Relaxed crystal structures

Sc6S5 (R-3m), relaxed in r2SCAN:
{"group": "R-3m", "cell": {"a": 3.59, "c": 55.521}, "sites": [["Sc", "6c", 0, 0, 0.3069], ["Sc", "6c", 0, 0, 0.2479], ["Sc", "6c", 0, 0, 0.1896], ["S", "3a", 0, 0, 0], ["S", "6c", 0, 0, 0.3897], ["S", "6c", 0, 0, 0.1138]]}

Sc4GeSe3 (P2/c), relaxed in r2SCAN:
{"group": "P2/c", "cell": {"a": 6.729, "b": 7.759, "c": 6.705, "beta": 109.45}, "sites": [["Sc", "4g", 0.7615, 0.1187, 0.4987], ["Sc", "4g", 0.2419, 0.3638, 0.4895], ["Ge", "2e", 0, 0.1237, 0.25], ["Se", "2e", 0, 0.6225, 0.25], ["Se", "2f", 0.5, 0.873, 0.25], ["Se", "2f", 0.5, 0.3787, 0.25]]}
